Relaxed surfaces of GeSnPb2Te4 (Cm)

Miller indices refer to the conventional cell with roughly a = 8.0 Å, b = 4.5 Å, c = 15.0 Å, beta = 101.4°. A slab's termination, or an adsorbate's site, needn't be the most stable one. Unless it was free, the lattice is the bulk crystal's, which may come from another functional.

A (11-3) slab (4 Ge, 8 Pb, 4 Sn and 16 Te atoms), relaxed in r2SCAN with the first 16 atoms held:
32
Lattice="4.5947 0 0 0.0708 17.9271 0 0 0 24.409" pbc="T T F"
Te 4.467 13.545 10.411
Te 4.443 8.896 10.523
Te 4.442 4.262 10.641
Pb 2.349 11.229 10.591
Pb 2.313 6.581 10.695
Ge 2.585 15.706 10.742
Te 4.532 17.724 10.654
Sn 2.395 2.049 10.797
Te 2.295 15.78 13.612
Te 2.271 11.132 13.724
Te 2.271 6.497 13.842
Pb 0.177 13.464 13.792
Ge 0.342 0.014 13.943
Te 2.289 2.032 13.855
Pb 0.141 8.816 13.896
Sn 0.223 4.284 13.998
Te 2.13 6.644 7.532
Pb 0.089 9.01 7.48
Te 2.123 11.339 7.468
Pb 0.07 4.346 7.585
Te 2.143 2.039 7.71
Ge 0.378 13.52 7.682
Sn 0.246 17.746 7.69
Te 2.242 15.546 7.785
Ge 2.697 2.127 16.645
Pb 2.551 15.697 16.686
Te 4.565 0.065 16.756
Sn 2.541 6.512 16.839
Pb 2.471 11.107 16.8
Te 4.574 13.384 16.947
Te 4.527 4.21 16.966
Te 4.525 8.737 17.013

A (010) slab (5 Ge, 10 Pb, 5 Sn and 20 Te atoms), relaxed in r2SCAN:
40
Lattice="8.0304 0 0 -2.9788 14.6982 0 0 0 23.3549" pbc="T T F"
Te -0.041 5.629 7.146
Te 5.228 9.54 7.204
Te 2.753 1.758 7.327
Pb 2.285 7.43 7.272
Pb 5.092 3.564 7.363
Sn -0.526 11.185 7.397
Te 2.495 13.222 7.403
Ge 4.648 14.694 7.625
Pb -1.496 7.488 9.245
Ge 3.847 0.17 9.304
Pb 1.195 3.695 9.318
Te 3.894 5.695 9.307
Te 1.169 9.49 9.336
Sn 3.757 11.254 9.337
Te -1.638 13.177 9.429
Te 6.599 1.848 9.482
Te 2.725 1.829 11.677
Pb 4.996 3.669 11.677
Te -0.069 5.702 11.677
Pb 2.283 7.479 11.677
Te 5.251 9.472 11.677
Sn -0.575 11.245 11.677
Te 2.547 13.093 11.677
Ge 4.602 14.666 11.677
Te 6.599 1.848 13.873
Te -1.638 13.177 13.926
Pb 1.195 3.695 14.037
Te 3.894 5.695 14.048
Te 1.169 9.49 14.019
Sn 3.757 11.254 14.017
Ge 3.847 0.17 14.05
Pb -1.496 7.488 14.11
Ge 4.648 14.694 15.73
Te 2.753 1.758 16.027
Pb 5.092 3.564 15.992
Sn -0.526 11.185 15.958
Te 2.495 13.222 15.952
Pb 2.285 7.43 16.083
Te -0.041 5.629 16.209
Te 5.228 9.54 16.151

A (11-3) slab (8 Ge, 16 Pb, 8 Sn and 32 Te atoms), relaxed in r2SCAN with the first 16 atoms held:
64
Lattice="9.1894 0 0 0.0708 17.9271 0 0 0 27.2232" pbc="T T F"
Te 2.295 15.78 13.612
Te 6.889 15.78 13.612
Te 2.271 11.132 13.724
Te 6.866 11.132 13.724
Te 2.271 6.497 13.842
Te 6.865 6.497 13.842
Pb 0.177 13.464 13.792
Pb 4.772 13.464 13.792
Ge 0.342 0.014 13.943
Ge 4.937 0.014 13.943
Te 2.289 2.032 13.855
Te 6.884 2.032 13.855
Pb 0.141 8.816 13.896
Pb 4.735 8.816 13.896
Sn 0.223 4.284 13.998
Sn 4.818 4.284 13.998
Te 6.765 1.962 7.127
Te 6.672 6.567 7.24
Te 2.095 6.708 7.25
Te 2.111 11.264 7.263
Te 2.076 1.97 7.356
Pb 4.648 4.21 7.435
Pb 4.402 8.678 7.405
Pb 9.22 8.916 7.404
Pb 9.037 4.142 7.505
Te 2.302 15.404 7.498
Te 6.683 15.44 7.456
Sn 4.775 17.731 7.534
Sn 9.163 17.852 7.541
Ge 0.385 13.407 7.596
Ge 4.487 13.691 7.712
Ge 7.117 15.565 10.226
Te 9.071 13.478 10.336
Sn 2.335 1.972 10.37
Pb 6.872 6.537 10.38
Te 4.441 8.844 10.414
Te 9.025 8.87 10.433
Pb 2.336 11.184 10.374
Te 4.443 13.544 10.436
Te 9.069 17.643 10.434
Te 4.43 4.192 10.451
Te 9.008 4.221 10.514
Pb 2.265 6.48 10.512
Ge 2.51 15.695 10.496
Te 4.51 17.696 10.46
Pb 6.911 11.172 10.661
Sn 6.91 1.988 10.875
Te 0.085 0.04 16.642
Ge 2.697 2.106 16.594
Te 4.617 0.072 16.668
Pb 7.214 15.746 16.667
Pb 2.49 15.778 16.679
Sn 2.431 6.355 16.837
Sn 7.221 6.499 16.819
Pb 2.549 11.114 16.785
Te 4.539 4.207 16.89
Te 0.093 4.322 16.908
Te 4.62 8.803 16.907
Te 9.157 8.777 16.935
Pb 7.009 11.091 16.866
Te 4.652 13.38 16.858
Te 9.206 13.377 16.853
Ge 7.114 2.039 17.584
Te 7.199 1.699 19.976

A (101) slab (4 Ge, 8 Pb, 4 Sn and 16 Te atoms), relaxed in r2SCAN with the first 16 atoms held:
32
Lattice="4.4674 0 0 0 18.3641 0 0 0 24.5062" pbc="T T F"
Te 2.234 16.458 10.424
Te 2.234 2.705 10.46
Te 2.234 11.702 10.523
Sn 0 0.62 10.621
Te 2.234 6.954 10.649
Pb 0 14.245 10.589
Pb 0 9.511 10.723
Ge 0 5.141 10.869
Te 0 0.501 13.637
Te 0 5.112 13.674
Te 0 14.109 13.737
Sn 2.234 3.028 13.834
Pb 2.234 16.652 13.803
Te 0 9.361 13.863
Pb 2.234 11.918 13.937
Ge 2.234 7.548 14.083
Te 0 0.461 7.533
Pb 2.234 12.061 7.455
Te 0 14.14 7.453
Sn 2.234 16.847 7.477
Pb 2.234 7.29 7.586
Te 0 9.379 7.579
Ge 2.234 2.977 7.753
Te 0 4.727 7.834
Pb 0 0.676 16.709
Sn 0 5.311 16.663
Ge 0 9.761 16.663
Te 2.234 7.357 16.831
Pb 0 14.318 16.819
Te 2.234 2.813 16.855
Te 2.234 11.52 17.012
Te 2.234 16.405 16.994

A (201) slab (3 Ge, 6 Pb, 3 Sn and 12 Te atoms), relaxed in r2SCAN with the first 8 atoms held:
24
Lattice="4.4674 0 0 2.2337 16.2774 0 0 0 24.4158" pbc="T T F"
Ge 4.467 3.723 10.836
Te 2.234 5.543 10.978
Pb 4.467 8.035 11.555
Te 2.234 10.222 11.792
Pb 4.467 12.703 12.359
Te 2.234 14.905 12.634
Sn 2.234 1.065 13.326
Te 4.467 3.141 13.58
Ge 2.234 2.129 7.495
Te 4.467 3.823 7.647
Pb 2.234 6.488 8.048
Te 4.467 8.565 8.256
Pb 2.234 11.079 8.812
Te 4.467 13.205 9.149
Sn 2.234 15.574 9.728
Te 2.234 1.389 10.157
Ge 2.234 5.568 14.402
Te 4.467 7.325 14.63
Pb 2.234 9.924 14.935
Te 4.467 11.938 15.464
Pb 2.234 14.563 15.764
Te 2.234 0.301 16.233
Sn 4.467 2.982 16.618
Te 2.234 4.887 17.047
